Relaxed point defects in AlGa2N3 (Cmc21)

Each is one defect in a periodic cell, named by the atoms that it adds and removes. Nearby atoms may have rearranged, and its site needn't be the most stable one. Unless it was free, the lattice is the bulk crystal's, which may come from another functional.

Ga in place of one N atom (Al12Ga25N35, charge +4), loosely relaxed in r2SCAN:
72
Lattice="9.4686 0 0 0 0 10.2459 4.7343 -8.1965 5.123" pbc="T T T"
N 4.73 -0.866 1.897
N 7.947 -0.919 1.948
N 1.543 -0.941 1.987
Ga 3.186 -1.826 2.598
Ga 6.296 -1.79 2.565
Al 9.472 -1.849 2.578
N 4.752 -4.674 4.517
N 7.941 -4.528 4.536
N 11.015 -4.545 4.538
N 9.476 -1.883 4.459
N 3.203 -1.824 4.547
N 6.261 -1.787 4.513
N 6.208 -7.203 4.605
Ga 7.961 -6.368 5.099
Ga 11.031 -6.385 5.117
Ga 6.354 -3.598 5.085
Al 9.483 -3.638 5.142
Ga 7.912 -0.962 5.101
Al 4.724 -0.898 5.136
Ga 3.148 -3.667 5.157
Ga 1.566 -0.985 5.161
Ga 5.362 -5.976 6.2
N 9.459 -3.604 7.029
N 7.906 -1.018 7.043
N 4.722 -0.871 7.029
N 7.897 -6.393 7.081
N 11.015 -6.387 7.077
N 6.237 -3.759 7.066
N 3.176 -3.665 7.113
N 1.523 -0.962 7.112
Al 9.475 -7.315 7.685
Ga 7.924 -4.542 7.725
Ga 11.013 -4.538 7.71
Al 9.453 -1.859 7.714
Ga 3.151 -1.794 7.719
Ga 6.277 -1.823 7.692
Ga 12.484 -7.369 7.772
Ga 6.51 -7.452 7.907
Al 4.682 -4.26 7.938
N 9.452 -7.339 9.566
N 10.996 -4.52 9.648
N 9.461 -1.859 9.597
N 6.255 -1.827 9.636
N 12.67 -7.258 9.682
N 4.72 -4.599 9.719
N 7.93 -4.528 9.66
N 3.172 -1.784 9.666
N 6.27 -7.269 9.766
Ga 10.993 -6.354 10.225
Ga 7.888 -0.937 10.235
Al 4.716 -6.37 10.331
Ga 7.942 -6.355 10.276
Ga 3.097 -3.618 10.307
Ga 6.346 -3.636 10.298
Al 9.467 -3.622 10.266
Ga 1.543 -0.921 10.278
Al 4.725 -0.912 10.257
N 9.472 -3.591 12.15
N 7.947 -6.375 12.222
N 10.939 -6.378 12.164
N 3.169 -3.656 12.24
N 6.306 -3.642 12.234
N 4.701 -6.346 12.323
Ga 12.401 -7.42 12.681
Ga 6.426 -7.343 12.705
Al 4.744 -4.438 12.743
Al 9.456 -7.306 12.823
Ga 7.929 -4.527 12.833
Ga 11.015 -4.547 12.835
Al 4.607 -6.466 14.239
N 9.462 -7.347 14.709
N 12.563 -7.33 14.664

Ga in place of one N atom (Al12Ga25N35, charge +6), loosely relaxed in r2SCAN:
72
Lattice="9.4686 0 0 0 0 10.2459 4.7343 -8.1965 5.123" pbc="T T T"
N 1.521 -0.917 1.934
N 4.766 -0.849 1.874
N 7.934 -0.951 1.983
Ga 3.188 -1.773 2.508
Ga 6.281 -1.855 2.592
Al 9.475 -1.853 2.587
Al 4.833 -6.447 4.125
N 4.667 -4.627 4.513
N 7.922 -4.553 4.54
N 9.475 -1.891 4.465
N 6.27 -1.826 4.535
N 3.196 -1.661 4.459
N 12.66 -7.177 4.629
N 11.039 -4.555 4.572
Ga 10.803 -6.465 4.937
Ga 3.125 -3.421 4.95
Ga 7.843 -6.382 5.122
Ga 1.527 -0.921 5.115
Al 4.77 -0.865 5.107
Ga 6.314 -3.669 5.155
Al 9.448 -3.642 5.158
Ga 7.909 -1.006 5.171
Ga 3.277 -5.569 5.94
N 11.138 -6.354 7.017
N 3.229 -3.867 7.009
N 9.461 -3.598 7.038
N 1.549 -1.013 7.043
N 4.738 -0.897 6.996
N 7.953 -6.381 7.073
N 6.292 -3.672 7.099
N 7.942 -0.951 7.108
Al 9.49 -7.302 7.663
Ga 7.911 -4.534 7.724
Ga 3.173 -1.762 7.692
Ga 6.324 -1.785 7.71
Al 9.468 -1.849 7.724
Ga 6.599 -7.449 7.827
Ga 10.95 -4.497 7.789
Ga 12.355 -7.543 7.956
Al 4.795 -4.159 7.957
N 9.518 -7.309 9.539
N 3.2 -1.851 9.617
N 9.463 -1.852 9.603
N 6.269 -7.234 9.675
N 4.74 -4.594 9.705
N 7.942 -4.513 9.652
N 11.001 -4.521 9.687
N 6.295 -1.782 9.654
N 12.672 -7.269 9.769
Ga 7.954 -6.338 10.228
Ga 1.567 -0.939 10.225
Al 4.728 -0.948 10.24
Al 4.754 -6.355 10.327
Ga 11.002 -6.34 10.299
Ga 3.12 -3.643 10.306
Ga 6.377 -3.619 10.308
Al 9.457 -3.61 10.286
Ga 7.919 -0.919 10.283
N 7.963 -6.384 12.151
N 10.973 -6.387 12.249
N 6.292 -3.67 12.238
N 3.161 -3.634 12.244
N 9.464 -3.595 12.17
N 4.748 -6.345 12.345
Ga 6.477 -7.39 12.702
Ga 12.531 -7.331 12.688
Al 4.72 -4.459 12.746
Al 9.434 -7.326 12.769
Ga 7.917 -4.558 12.835
Ga 11.007 -4.528 12.819
N 9.345 -7.408 14.651
N 6.342 -7.335 14.675

Ga in place of one N atom (Al12Ga25N35, charge -2), loosely relaxed in r2SCAN:
72
Lattice="9.4686 0 0 0 0 10.2459 4.7343 -8.1965 5.123" pbc="T T T"
N 1.481 -1.047 1.947
N 4.82 -0.965 1.902
N 7.937 -0.98 1.966
Ga 3.168 -1.786 2.549
Ga 6.34 -1.896 2.586
Al 9.45 -1.9 2.573
N 7.941 -4.473 4.372
N 4.741 -4.61 4.471
N 11.006 -4.542 4.541
N 9.464 -1.89 4.455
N 3.206 -1.815 4.513
N 6.293 -1.826 4.531
Ga 7.898 -6.392 4.889
Al 4.752 -6.383 5.123
Ga 11.006 -6.411 5.133
Ga 3.17 -3.666 5.147
Ga 6.344 -3.688 5.146
Al 9.447 -3.655 5.131
Ga 1.569 -0.965 5.14
Al 4.751 -0.954 5.149
Ga 7.91 -0.927 5.136
N 4.635 -6.337 7.001
N 9.52 -3.477 7.006
N 4.702 -0.867 7.007
Ga 7.933 -6.382 7.08
N 11.088 -6.433 7.084
N 3.184 -3.674 7.097
N 6.197 -3.531 7.086
N 1.561 -0.94 7.074
N 7.933 -0.904 7.092
Ga 12.648 -7.315 7.692
Al 4.746 -4.581 7.672
Ga 10.996 -4.573 7.667
Ga 3.164 -1.826 7.703
Al 9.493 -1.775 7.699
Ga 6.274 -1.742 7.703
Ga 6.135 -7.385 7.762
Al 9.672 -7.437 7.792
Ga 7.88 -4.322 7.767
N 12.677 -7.278 9.646
N 4.73 -4.607 9.57
N 11.011 -4.529 9.633
N 9.48 -1.853 9.578
N 6.271 -1.78 9.649
N 9.579 -7.4 9.68
N 7.931 -4.429 9.746
N 3.206 -1.79 9.662
N 6.201 -7.319 9.75
Ga 7.913 -6.386 10.049
Al 4.713 -6.359 10.268
Ga 11.079 -6.37 10.268
Ga 3.167 -3.644 10.252
Ga 6.275 -3.626 10.257
Al 9.498 -3.603 10.26
Ga 1.577 -0.874 10.25
Al 4.739 -0.864 10.255
Ga 7.906 -0.922 10.254
N 7.935 -6.403 12.095
N 4.697 -6.298 12.137
N 9.497 -3.624 12.13
N 11.031 -6.376 12.2
N 3.199 -3.667 12.212
N 6.251 -3.704 12.194
Ga 6.3 -7.272 12.688
Al 9.47 -7.291 12.704
Ga 7.904 -4.567 12.697
Ga 12.634 -7.262 12.835
Al 4.727 -4.564 12.829
Ga 11.047 -4.545 12.831
N 9.536 -7.375 14.553
N 6.21 -7.291 14.607
N 12.663 -7.268 14.774

Ga in place of one N atom (Al12Ga25N35, charge +3, atomic moments summing to 0.7 μB), loosely relaxed in r2SCAN:
72
Lattice="9.4686 0 0 0 0 10.2459 4.7343 -8.1965 5.123" pbc="T T T"
N 4.735 -0.871 1.905
N 1.539 -0.892 1.997
N 7.925 -0.944 1.955
Ga 3.177 -1.807 2.596
Ga 6.293 -1.809 2.577
Al 9.471 -1.827 2.58
N 4.726 -4.635 4.469
N 7.927 -4.531 4.546
N 11.006 -4.54 4.532
N 9.477 -1.879 4.46
N 3.201 -1.819 4.547
N 6.259 -1.814 4.523
N 6.173 -7.217 4.635
Ga 11.011 -6.381 5.122
Ga 3.15 -3.669 5.147
Ga 6.316 -3.651 5.132
Al 9.472 -3.636 5.142
Ga 7.902 -0.962 5.091
Al 4.733 -0.907 5.142
Ga 7.916 -6.363 5.152
Ga 1.568 -0.974 5.153
Ga 4.995 -6.388 6.334
N 9.48 -3.588 7.027
N 7.923 -0.995 7.037
N 4.73 -0.86 7.034
N 8.015 -6.38 7.104
N 10.998 -6.386 7.075
N 3.211 -3.683 7.106
N 6.285 -3.677 7.095
N 1.538 -0.963 7.112
Al 9.509 -7.318 7.7
Ga 12.517 -7.337 7.717
Ga 7.934 -4.537 7.71
Ga 11.027 -4.545 7.696
Ga 3.172 -1.808 7.712
Ga 6.294 -1.811 7.696
Al 9.46 -1.849 7.711
Ga 6.574 -7.346 7.897
Al 4.754 -4.319 7.873
N 9.468 -7.347 9.582
N 11.001 -4.518 9.639
N 9.46 -1.858 9.598
N 6.255 -1.811 9.643
N 12.677 -7.26 9.666
N 4.731 -4.606 9.681
N 7.941 -4.528 9.659
N 3.177 -1.783 9.66
N 6.294 -7.265 9.779
Ga 11.01 -6.357 10.218
Ga 7.882 -0.931 10.242
Al 4.728 -6.372 10.314
Ga 7.959 -6.351 10.289
Ga 3.116 -3.624 10.272
Ga 6.349 -3.634 10.277
Al 9.47 -3.622 10.265
Ga 1.548 -0.93 10.28
Al 4.726 -0.902 10.263
N 7.944 -6.369 12.238
N 10.937 -6.367 12.162
N 3.16 -3.637 12.211
N 6.303 -3.65 12.211
N 9.47 -3.579 12.152
N 4.702 -6.331 12.317
Ga 12.411 -7.403 12.665
Ga 6.419 -7.343 12.707
Al 4.734 -4.412 12.74
Al 9.454 -7.299 12.833
Ga 7.919 -4.518 12.846
Ga 11.016 -4.536 12.829
Al 4.609 -6.419 14.239
N 12.554 -7.322 14.642
N 9.437 -7.34 14.714

Ga in place of one N atom (Al12Ga25N35, charge +1, atomic moments summing to 2.1 μB), loosely relaxed in r2SCAN:
72
Lattice="9.4686 0 0 0 0 10.2459 4.7343 -8.1965 5.123" pbc="T T T"
N 4.779 -0.929 1.893
N 1.509 -1.003 1.95
N 7.936 -0.957 1.96
Ga 6.337 -1.877 2.576
Al 9.451 -1.885 2.57
Ga 3.17 -1.826 2.564
N 7.934 -4.484 4.43
N 4.742 -4.609 4.467
N 11.005 -4.541 4.531
N 9.469 -1.876 4.453
N 3.203 -1.813 4.513
N 6.285 -1.806 4.521
Ga 7.898 -6.391 4.675
Al 4.734 -6.374 5.111
Ga 11.037 -6.393 5.114
Ga 3.168 -3.664 5.135
Ga 6.311 -3.658 5.122
Al 9.468 -3.636 5.116
Ga 1.577 -0.969 5.142
Al 4.739 -0.947 5.145
Ga 7.908 -0.922 5.132
Ga 7.907 -6.366 6.987
N 4.69 -6.33 7.007
N 9.503 -3.531 7.01
N 4.718 -0.875 7.009
N 11.052 -6.406 7.075
N 3.193 -3.67 7.085
N 6.234 -3.594 7.081
N 1.559 -0.944 7.075
N 7.935 -0.922 7.085
Ga 12.642 -7.303 7.688
Al 4.732 -4.563 7.687
Ga 11.037 -4.549 7.685
Ga 3.169 -1.827 7.7
Ga 6.285 -1.755 7.696
Al 9.491 -1.784 7.692
Al 9.745 -7.477 7.817
Ga 6.051 -7.438 7.807
Ga 7.895 -4.22 7.811
N 9.516 -7.365 9.65
N 12.672 -7.271 9.636
N 4.733 -4.607 9.572
N 11.013 -4.531 9.635
N 9.472 -1.87 9.574
N 6.278 -1.796 9.642
N 6.242 -7.293 9.717
N 7.933 -4.49 9.715
N 3.202 -1.795 9.655
Ga 7.908 -6.389 10.203
Ga 1.571 -0.916 10.238
Al 4.742 -0.9 10.243
Ga 7.905 -0.923 10.249
Al 4.71 -6.351 10.268
Ga 11.075 -6.363 10.269
Ga 3.169 -3.647 10.252
Ga 6.268 -3.635 10.26
Al 9.505 -3.616 10.263
N 4.71 -6.314 12.138
N 9.49 -3.615 12.132
N 7.931 -6.403 12.192
N 11.027 -6.389 12.199
N 3.197 -3.671 12.207
N 6.255 -3.688 12.195
Ga 6.269 -7.294 12.714
Al 9.497 -7.311 12.727
Ga 7.903 -4.526 12.72
Ga 12.636 -7.276 12.823
Al 4.725 -4.569 12.823
Ga 11.049 -4.552 12.822
N 9.522 -7.37 14.61
N 6.224 -7.295 14.669
N 12.665 -7.271 14.77

Ga in place of one N atom (Al12Ga25N35, charge +5, atomic moments summing to 0.6 μB), loosely relaxed in r2SCAN:
72
Lattice="9.4686 0 0 0 0 10.2459 4.7343 -8.1965 5.123" pbc="T T T"
N 1.513 -0.915 1.938
N 4.745 -0.855 1.882
N 7.919 -0.947 1.978
Ga 3.172 -1.781 2.537
Ga 6.272 -1.84 2.593
Al 9.46 -1.849 2.576
Al 4.843 -6.439 4.1
N 4.674 -4.63 4.502
N 7.901 -4.543 4.531
N 10.976 -4.515 4.516
N 9.452 -1.873 4.456
N 6.26 -1.818 4.537
N 3.192 -1.737 4.487
N 12.677 -7.177 4.613
Ga 10.883 -6.374 4.996
Ga 3.088 -3.531 5.001
Ga 7.871 -6.377 5.112
Ga 6.296 -3.663 5.149
Al 9.429 -3.628 5.133
Ga 1.536 -0.943 5.101
Al 4.745 -0.882 5.115
Ga 7.893 -0.988 5.172
Ga 3.598 -5.771 6.175
N 11.111 -6.358 7.03
N 3.22 -3.832 7.018
N 9.457 -3.593 7.022
N 1.551 -1.017 7.037
N 4.733 -0.881 7.008
N 7.939 -6.38 7.069
N 6.284 -3.662 7.099
N 7.933 -0.945 7.112
Al 9.481 -7.307 7.665
Ga 7.909 -4.532 7.71
Ga 10.963 -4.508 7.748
Ga 3.179 -1.792 7.683
Ga 6.311 -1.786 7.714
Al 9.466 -1.846 7.713
Ga 6.528 -7.408 7.798
Ga 12.422 -7.508 7.946
Al 4.796 -4.236 7.939
N 9.499 -7.321 9.544
N 7.932 -4.513 9.642
N 3.204 -1.835 9.618
N 9.462 -1.847 9.593
N 6.263 -7.243 9.677
N 4.738 -4.595 9.709
N 10.995 -4.519 9.662
N 6.291 -1.777 9.657
N 12.663 -7.263 9.779
Ga 7.945 -6.343 10.222
Ga 1.57 -0.936 10.225
Al 4.732 -0.921 10.243
Al 4.749 -6.358 10.337
Ga 10.992 -6.341 10.286
Ga 3.117 -3.636 10.292
Ga 6.366 -3.613 10.302
Al 9.452 -3.609 10.264
Ga 7.914 -0.909 10.274
N 9.444 -3.586 12.144
N 7.969 -6.38 12.152
N 10.974 -6.377 12.232
N 6.281 -3.661 12.232
N 3.15 -3.634 12.226
N 4.752 -6.343 12.343
Ga 6.489 -7.4 12.694
Ga 12.52 -7.324 12.706
Al 4.709 -4.448 12.747
Al 9.449 -7.31 12.793
Ga 7.904 -4.549 12.827
Ga 10.988 -4.517 12.803
N 9.414 -7.365 14.68
N 6.357 -7.332 14.667

Ga in place of one N atom (Al12Ga25N35, charge -1, atomic moments summing to 0.7 μB), loosely relaxed in r2SCAN:
72
Lattice="9.4686 0 0 0 0 10.2459 4.7343 -8.1965 5.123" pbc="T T T"
N 1.48 -1.067 1.943
N 4.786 -0.941 1.892
N 7.927 -0.966 1.964
Ga 6.329 -1.881 2.581
Al 9.437 -1.901 2.575
Ga 3.159 -1.818 2.551
N 7.94 -4.47 4.38
N 4.747 -4.611 4.474
N 11.007 -4.541 4.536
N 9.459 -1.882 4.456
N 3.199 -1.818 4.511
N 6.281 -1.811 4.526
Ga 7.926 -6.398 4.828
Al 4.761 -6.385 5.119
Ga 11.018 -6.404 5.116
Ga 3.174 -3.67 5.141
Ga 6.341 -3.674 5.136
Al 9.452 -3.647 5.126
Al 4.735 -0.945 5.14
Ga 7.904 -0.92 5.133
Ga 1.565 -0.975 5.154
N 4.699 -6.353 7.013
Ga 7.876 -6.346 7.031
N 9.539 -3.473 7.005
N 4.712 -0.872 6.999
N 11.044 -6.419 7.079
N 3.205 -3.682 7.091
N 6.238 -3.566 7.089
N 1.569 -0.942 7.082
N 7.935 -0.905 7.089
Ga 12.648 -7.301 7.683
Al 4.762 -4.581 7.678
Ga 11.019 -4.549 7.672
Ga 3.172 -1.83 7.701
Ga 6.284 -1.754 7.696
Al 9.497 -1.769 7.7
Ga 6.155 -7.466 7.813
Al 9.669 -7.455 7.794
Ga 7.937 -4.291 7.8
N 9.526 -7.374 9.65
N 12.661 -7.269 9.635
N 4.733 -4.609 9.571
N 11.009 -4.523 9.632
N 9.475 -1.853 9.579
N 6.273 -1.785 9.644
N 3.206 -1.795 9.657
N 6.202 -7.32 9.764
N 7.933 -4.434 9.76
Ga 7.886 -6.37 10.12
Ga 1.576 -0.885 10.244
Al 4.74 -0.877 10.239
Al 4.702 -6.359 10.269
Ga 11.063 -6.362 10.258
Ga 3.17 -3.648 10.251
Ga 6.271 -3.624 10.26
Al 9.501 -3.598 10.271
Ga 7.905 -0.921 10.252
N 7.93 -6.402 12.127
N 4.699 -6.304 12.138
N 9.491 -3.624 12.136
N 11.026 -6.382 12.189
N 3.199 -3.678 12.21
N 6.243 -3.69 12.196
Ga 6.291 -7.278 12.699
Al 9.476 -7.298 12.705
Ga 7.897 -4.553 12.703
Ga 12.631 -7.263 12.832
Al 4.727 -4.57 12.83
Ga 11.042 -4.55 12.826
N 9.548 -7.381 14.555
N 6.224 -7.292 14.622
N 12.669 -7.264 14.778

Al in place of one N atom (Al13Ga24N35, charge +2), loosely relaxed in r2SCAN:
72
Lattice="9.4686 0 0 0 0 10.2459 4.7343 -8.1965 5.123" pbc="T T T"
N 4.713 -0.875 1.882
N 7.889 -0.909 1.925
N 1.555 -0.827 1.953
Al 9.47 -1.741 2.508
Ga 3.124 -1.804 2.571
Ga 6.304 -1.837 2.567
N 9.465 -1.718 4.384
N 4.734 -4.608 4.471
N 10.956 -4.567 4.548
N 7.984 -4.473 4.493
N 3.168 -1.811 4.52
N 6.269 -1.811 4.512
Ga 7.958 -6.457 4.895
Ga 11.15 -6.495 4.943
Al 9.486 -3.419 4.921
Al 4.762 -6.363 5.135
Ga 3.167 -3.656 5.129
Ga 6.314 -3.661 5.135
Al 4.722 -0.947 5.122
Ga 7.864 -0.883 5.11
Ga 1.576 -0.9 5.164
Al 9.443 -5.335 6.32
N 9.55 -3.622 6.914
N 4.648 -6.316 7.011
N 10.92 -6.322 7.044
N 4.753 -0.899 6.989
N 6.253 -3.702 7.082
N 3.228 -3.622 7.075
N 1.532 -0.951 7.11
N 7.933 -0.966 7.056
Ga 12.612 -7.281 7.681
Al 4.702 -4.564 7.693
Ga 6.318 -1.854 7.682
Al 9.458 -1.869 7.673
Ga 3.183 -1.783 7.7
Al 9.506 -7.411 7.761
Ga 6.249 -7.181 7.8
Ga 11.176 -4.421 7.815
Ga 7.465 -4.967 7.89
N 9.439 -7.348 9.6
N 12.621 -7.237 9.623
N 4.716 -4.602 9.585
N 9.484 -1.887 9.565
N 6.285 -1.834 9.635
N 7.924 -4.554 9.724
N 11.01 -4.513 9.691
N 3.199 -1.8 9.653
N 6.229 -7.271 9.761
Ga 7.908 -0.959 10.22
Ga 1.578 -0.91 10.244
Al 4.753 -0.941 10.231
Al 4.694 -6.353 10.272
Ga 7.868 -6.407 10.316
Ga 11.02 -6.371 10.251
Ga 6.279 -3.658 10.275
Ga 3.182 -3.633 10.295
Al 9.458 -3.625 10.256
N 11.023 -6.398 12.192
N 4.721 -6.316 12.152
N 3.184 -3.655 12.24
N 6.255 -3.671 12.216
N 9.48 -3.543 12.151
N 7.943 -6.406 12.258
Al 9.504 -7.34 12.732
Ga 6.278 -7.286 12.787
Ga 12.657 -7.312 12.763
Al 4.722 -4.565 12.834
Ga 7.906 -4.52 12.77
Ga 11.026 -4.549 12.785
N 9.573 -7.431 14.59
N 12.751 -7.313 14.721
N 6.298 -7.253 14.766

Al in place of one N atom (Al13Ga24N35, charge +4), loosely relaxed in r2SCAN:
72
Lattice="9.4686 0 0 0 0 10.2459 4.7343 -8.1965 5.123" pbc="T T T"
N 4.692 -0.853 1.883
N 7.935 -0.913 1.948
N 1.51 -0.932 2.01
Ga 6.28 -1.75 2.534
Al 9.451 -1.856 2.582
Ga 3.148 -1.809 2.604
Al 4.608 -6.465 4.127
N 11.025 -4.557 4.542
N 7.936 -4.536 4.536
N 9.465 -1.887 4.467
N 6.259 -1.715 4.485
N 6.253 -7.162 4.638
N 4.813 -4.67 4.558
N 3.196 -1.837 4.552
Ga 8.078 -6.416 4.988
Ga 6.37 -3.489 4.997
Ga 11.062 -6.391 5.138
Al 9.495 -3.637 5.147
Al 4.698 -0.884 5.123
Ga 7.92 -0.927 5.106
Ga 3.167 -3.679 5.177
Ga 1.565 -0.981 5.167
Al 6.027 -5.677 6.081
N 7.761 -6.356 7.005
N 6.212 -3.867 7.008
N 9.459 -3.604 7.033
N 4.715 -0.904 7.015
N 10.983 -6.401 7.089
N 3.173 -3.694 7.126
N 1.522 -0.962 7.122
N 7.889 -1.039 7.052
Al 9.403 -7.304 7.668
Ga 11.008 -4.551 7.718
Ga 6.255 -1.868 7.68
Al 9.453 -1.855 7.721
Ga 3.145 -1.827 7.727
Ga 12.556 -7.321 7.751
Ga 7.949 -4.524 7.755
Ga 6.21 -7.386 7.887
Al 4.636 -4.457 7.909
N 9.412 -7.327 9.549
N 6.251 -1.855 9.624
N 9.466 -1.855 9.604
N 12.66 -7.247 9.696
N 4.707 -4.612 9.73
N 7.921 -4.53 9.673
N 10.989 -4.522 9.655
N 3.156 -1.781 9.673
N 6.236 -7.275 9.788
Ga 10.981 -6.365 10.212
Ga 7.882 -0.955 10.24
Al 4.724 -0.941 10.248
Ga 7.901 -6.369 10.271
Ga 6.316 -3.653 10.298
Ga 3.098 -3.621 10.311
Al 9.468 -3.622 10.274
Ga 1.538 -0.903 10.311
Al 4.696 -6.37 10.38
N 7.942 -6.393 12.232
N 10.95 -6.392 12.154
N 6.29 -3.632 12.247
N 9.467 -3.6 12.158
N 3.169 -3.653 12.252
N 4.692 -6.352 12.383
Ga 12.416 -7.426 12.713
Ga 6.403 -7.342 12.743
Al 9.474 -7.331 12.782
Ga 11.019 -4.561 12.832
Al 4.736 -4.45 12.787
Ga 7.917 -4.533 12.808
N 9.535 -7.389 14.67
N 12.562 -7.351 14.679

Al in place of one N atom (Al13Ga24N35, charge +6), loosely relaxed in r2SCAN:
72
Lattice="9.4686 0 0 0 0 10.2459 4.7343 -8.1965 5.123" pbc="T T T"
N 7.923 -0.919 1.941
N 4.674 -0.847 1.876
N 1.503 -0.964 1.999
Ga 6.254 -1.771 2.499
Ga 3.159 -1.864 2.595
Al 9.431 -1.864 2.603
Al 4.637 -6.453 4.178
N 6.255 -1.619 4.449
N 4.819 -4.644 4.55
N 9.433 -1.914 4.482
N 3.18 -1.837 4.54
N 7.818 -4.604 4.634
N 10.989 -4.563 4.554
N 6.277 -7.156 4.666
Ga 8.148 -6.553 4.896
Ga 6.275 -3.359 4.944
Ga 11.09 -6.391 5.134
Al 4.668 -0.856 5.108
Ga 7.932 -0.914 5.133
Ga 3.137 -3.679 5.166
Al 9.445 -3.668 5.174
Ga 1.536 -1.017 5.176
Al 6.345 -5.495 5.859
N 7.739 -6.353 6.99
N 6.211 -3.904 6.982
N 4.709 -0.919 6.994
N 10.955 -6.388 7.082
N 3.152 -3.685 7.109
N 9.442 -3.613 7.053
N 1.503 -0.963 7.117
N 7.897 -1.019 7.059
Al 9.405 -7.292 7.656
Ga 11 -4.54 7.739
Al 9.446 -1.862 7.735
Ga 3.121 -1.801 7.717
Ga 6.274 -1.795 7.689
Ga 12.315 -7.45 7.833
Ga 7.952 -4.51 7.808
Ga 6.536 -7.538 7.943
Al 4.657 -4.196 7.94
N 9.395 -7.303 9.537
N 6.263 -1.877 9.619
N 9.466 -1.859 9.616
N 12.653 -7.235 9.678
N 4.713 -4.606 9.699
N 7.918 -4.532 9.704
N 10.977 -4.515 9.666
N 3.16 -1.789 9.661
N 6.244 -7.28 9.766
Ga 10.969 -6.342 10.235
Al 4.736 -0.98 10.242
Ga 7.889 -0.952 10.232
Al 4.698 -6.363 10.337
Ga 7.908 -6.353 10.31
Ga 6.325 -3.662 10.321
Ga 3.082 -3.629 10.316
Al 9.461 -3.618 10.306
Ga 1.54 -0.92 10.299
N 10.959 -6.393 12.157
N 3.156 -3.681 12.249
N 9.437 -3.612 12.195
N 7.944 -6.402 12.268
N 6.277 -3.642 12.265
N 4.699 -6.355 12.368
Ga 12.444 -7.395 12.723
Ga 6.379 -7.344 12.71
Al 9.495 -7.35 12.754
Ga 10.999 -4.567 12.845
Al 4.721 -4.474 12.776
Ga 7.893 -4.544 12.846
N 9.621 -7.448 14.636
N 12.593 -7.344 14.695

Al in place of one N atom (Al13Ga24N35, charge -2), loosely relaxed in r2SCAN:
72
Lattice="9.4686 0 0 0 0 10.2459 4.7343 -8.1965 5.123" pbc="T T T"
N 1.478 -1.054 1.947
N 4.822 -0.97 1.903
N 7.938 -0.982 1.967
Ga 6.343 -1.901 2.588
Al 9.449 -1.903 2.576
Ga 3.167 -1.787 2.55
N 7.941 -4.466 4.359
N 4.741 -4.61 4.472
N 11.005 -4.544 4.544
N 9.464 -1.889 4.456
N 3.206 -1.817 4.513
N 6.295 -1.828 4.532
Ga 7.901 -6.399 4.841
Al 4.753 -6.384 5.121
Ga 11.006 -6.414 5.132
Ga 3.169 -3.669 5.149
Ga 6.345 -3.69 5.148
Al 9.446 -3.655 5.13
Ga 1.57 -0.97 5.143
Ga 7.91 -0.927 5.138
Al 4.752 -0.963 5.155
Al 7.915 -6.361 7.05
N 4.631 -6.335 6.999
N 9.524 -3.471 7.005
N 4.697 -0.869 7.008
N 11.087 -6.435 7.085
N 3.182 -3.675 7.098
N 6.19 -3.521 7.088
N 1.563 -0.941 7.074
N 7.933 -0.903 7.094
Ga 12.649 -7.316 7.691
Al 4.745 -4.58 7.672
Ga 10.994 -4.573 7.669
Ga 3.163 -1.829 7.707
Al 9.495 -1.771 7.7
Ga 6.271 -1.734 7.705
Al 9.69 -7.454 7.815
Ga 6.13 -7.393 7.778
Ga 7.877 -4.298 7.787
N 12.679 -7.279 9.644
N 4.728 -4.607 9.569
N 11.012 -4.528 9.634
N 9.479 -1.853 9.579
N 9.589 -7.406 9.699
N 3.206 -1.787 9.665
N 6.272 -1.781 9.65
N 6.201 -7.321 9.766
N 7.931 -4.424 9.763
Ga 7.918 -6.388 10.042
Al 4.711 -6.357 10.268
Ga 11.087 -6.367 10.272
Ga 3.167 -3.642 10.252
Ga 6.268 -3.625 10.259
Al 9.503 -3.601 10.264
Ga 1.576 -0.872 10.25
Al 4.741 -0.863 10.256
Ga 7.906 -0.923 10.256
N 7.935 -6.401 12.096
N 4.693 -6.296 12.135
N 9.5 -3.625 12.13
N 11.036 -6.372 12.2
N 3.198 -3.666 12.213
N 6.246 -3.705 12.193
Ga 6.296 -7.272 12.674
Al 9.474 -7.292 12.689
Ga 7.902 -4.563 12.685
Ga 12.634 -7.261 12.839
Al 4.724 -4.565 12.831
Ga 11.048 -4.544 12.835
N 9.549 -7.384 14.535
N 6.202 -7.296 14.591
N 12.663 -7.269 14.776
